Relaxed point defects in WN18 (P-3)

Each is one defect in a periodic cell, named by the atoms that it adds and removes. Nearby atoms may have rearranged, and its site needn't be the most stable one. Unless it was free, the lattice is the bulk crystal's, which may come from another functional.

Ce in place of one W atom (CeN108W5, charge +4), loosely relaxed in r2SCAN+rVV10:
114
Lattice="9.2773 0 -7.2616 -4.6387 8.0344 -7.2616 4.6387 8.0344 7.2616" pbc="T T T"
N 8.214 4.266 -8.615
N 5.504 9.666 -8.648
N 5.996 12.815 -8.642
N 5.571 6.376 -8.481
N -0.302 6.814 -8.468
N 2.722 7.925 -8.46
N 1.164 9.691 -8.511
N 4.585 4.233 -8.37
N 5.106 5.334 -8.392
N 1.958 8.776 -8.449
N 6.616 9.858 -8.444
N 7.803 10.035 -8.294
N 8.188 4.748 -7.505
W 9.254 10.824 -7.283
W 0.092 5.357 -7.156
N 8.958 1.852 -6.568
Ce 9.261 6.541 -6.537
N 5.931 14.33 -6.408
N 1.219 11.6 -6.271
N 7.137 14.329 -6.262
N -1.409 6.069 -6.164
N 0.094 9.081 -6.181
N 4.071 10.789 -6.202
N 4.661 11.851 -6.222
N 8.075 1.352 -6.117
N 5.825 3.55 -6.089
N -2.156 7.027 -6.137
N 9.532 9.069 -6.074
N 3.517 9.786 -6.126
N 8.266 14.374 -6.07
N 3.066 3.361 -6.007
N 1.38 6.246 -6.04
N 6.815 7.679 -6.025
N -2.869 7.916 -6.049
N 2.581 6.391 -5.916
N 7.881 11.308 -5.932
N 3.696 6.554 -5.714
N 6 8.358 -5.701
N 5.941 4.361 -5.208
N 1.539 11.887 -5.207
N 0.694 8.999 -5.128
N 5.315 0.802 -4.998
N 9.612 4.377 -4.988
N 10.078 9.231 -4.984
N -1.643 10.75 -5
N 10.417 12.296 -4.986
N 2.685 3.552 -4.935
N 7.404 10.929 -4.89
N 6.133 5.118 -4.359
N 9.725 3.533 -4.277
N 1.263 8.863 -4.139
N 1.835 12.418 -4.139
N 5.795 0.456 -4.017
N 8.712 6.862 -3.961
N 10.604 9.373 -3.981
N 10.356 12.849 -3.986
N 2.079 3.659 -3.878
N -1.775 10.341 -3.94
N 6.897 10.608 -3.908
N -1.348 7.272 -3.456
N 2.746 11.606 -3.42
N 6.939 13.567 -3.276
N 3.33 15.065 -3.331
N 2.379 4.879 -3.228
N 7.512 2.826 -3.052
N 8.823 6.846 -2.806
N -1.003 3.8 -2.411
N -0.912 7.317 -2.391
N 11.335 5.103 -2.312
N 3.028 12.099 -2.335
N 6.522 13.234 -2.263
N 3.827 14.932 -2.302
N 0.807 1.322 -2.156
N 7.749 3.539 -2.181
N 1.809 4.954 -2.121
N 1.842 1.509 -1.707
N 8.912 6.884 -1.616
N 12.02 7.953 -1.599
N 5.46 6.259 -1.473
N 2.663 8.035 -1.364
N 11.357 8.853 -1.354
N 1.005 14.533 -1.41
N 2.973 1.672 -1.294
N 7.913 4.296 -1.254
N 4.989 5.231 -1.312
N -0.454 7.394 -1.276
N 5.467 9.732 -1.345
N 4.442 4.145 -1.213
N 2.035 8.981 -1.212
N 6.593 9.813 -1.152
N 10.689 9.845 -1.162
N 3.326 12.318 -1.245
N 6.114 12.835 -1.185
N 0.504 13.517 -1.227
N 1.509 5.288 -1.068
N 1.387 10.002 -1.106
N -0.058 12.453 -1.099
N 7.794 9.853 -1.004
W 4.334 2.473 -0.266
W 9.18 5.382 -0.187
W 9.323 10.597 -0.086
N 7.779 6.291 0.804
N 7.154 7.299 1.044
N 4.686 11.706 1.017
N 3.105 3.165 1.132
N 9.421 9.126 1.212
N 4.146 10.627 1.177
N 1.26 11.718 1.207
N 6.539 8.222 1.331
N 3.27 6.366 1.437
N 2.104 6.657 1.427
N 3.694 9.597 1.383
N 4.39 6.088 1.464
N 2.754 5.332 4.064
